Relaxed structures: CoGaGe

Films of CoGaGe with (100) faces were cut to different thicknesses. Each has the bulk's composition, and bare surfaces. Indices refer to the conventional cell of the ordered crystal (P4/nmm). The in-plane lattice was held at the bulk's, and all atoms relaxed.

The (100) surface of CoGaGe (P4/nmm), 3.9 Å film, spin-polarized, relaxed in PBEsol:
6
Lattice="3.9203 0 0 0 5.4535 0 0 0 14.96" pbc="T T F"
Ge 0 1.243 6.275
Ga 0 3.826 6.574
Co 1.96 5.448 6.628
Co 0 0.005 8.332
Ga 1.96 1.628 8.386
Ge 1.96 4.211 8.685

The (100) surface of CoGaGe (P4/nmm), 5.9 Å film, spin-polarized, relaxed in PBEsol:
9
Lattice="3.9203 0 0 0 5.4535 0 0 0 16.92" pbc="T T F"
Ge 0 1.271 6.297
Ga 0 4.009 6.321
Co 1.96 0.029 6.657
Co 0 0.037 8.46
Ga 1.96 1.581 8.46
Ge 1.96 4.034 8.46
Co 1.96 0.029 10.263
Ge 0 1.271 10.623
Ga 0 4.009 10.599

The (100) surface of CoGaGe (P4/nmm), 7.8 Å film, spin-polarized, relaxed in PBEsol:
12
Lattice="3.9203 0 0 0 5.4535 0 0 0 18.88" pbc="T T F"
Ge 0 1.214 6.277
Ga 0 3.975 6.293
Co 1.96 5.436 6.671
Ga 1.96 1.542 8.411
Ge 1.96 4.003 8.459
Co 0 5.448 8.525
Co 1.96 0.006 10.355
Ge 0 1.451 10.421
Ga 0 3.911 10.469
Co 0 0.018 12.209
Ga 1.96 1.479 12.587
Ge 1.96 4.239 12.603

The (100) surface of CoGaGe (P4/nmm), 9.8 Å film, spin-polarized, relaxed in PBEsol:
15
Lattice="3.9203 0 0 0 5.4535 0 0 0 20.84" pbc="T T F"
Ge 0 1.247 6.274
Ga 0 4.005 6.268
Co 1.96 0.001 6.678
Ga 1.96 1.564 8.409
Ge 1.96 4.024 8.45
Co 0 0.028 8.552
Co 1.96 0.031 10.42
Ge 0 1.48 10.42
Ga 0 3.929 10.42
Co 0 0.028 12.288
Ga 1.96 1.564 12.431
Ge 1.96 4.024 12.39
Co 1.96 0.001 14.162
Ge 0 1.247 14.566
Ga 0 4.005 14.572
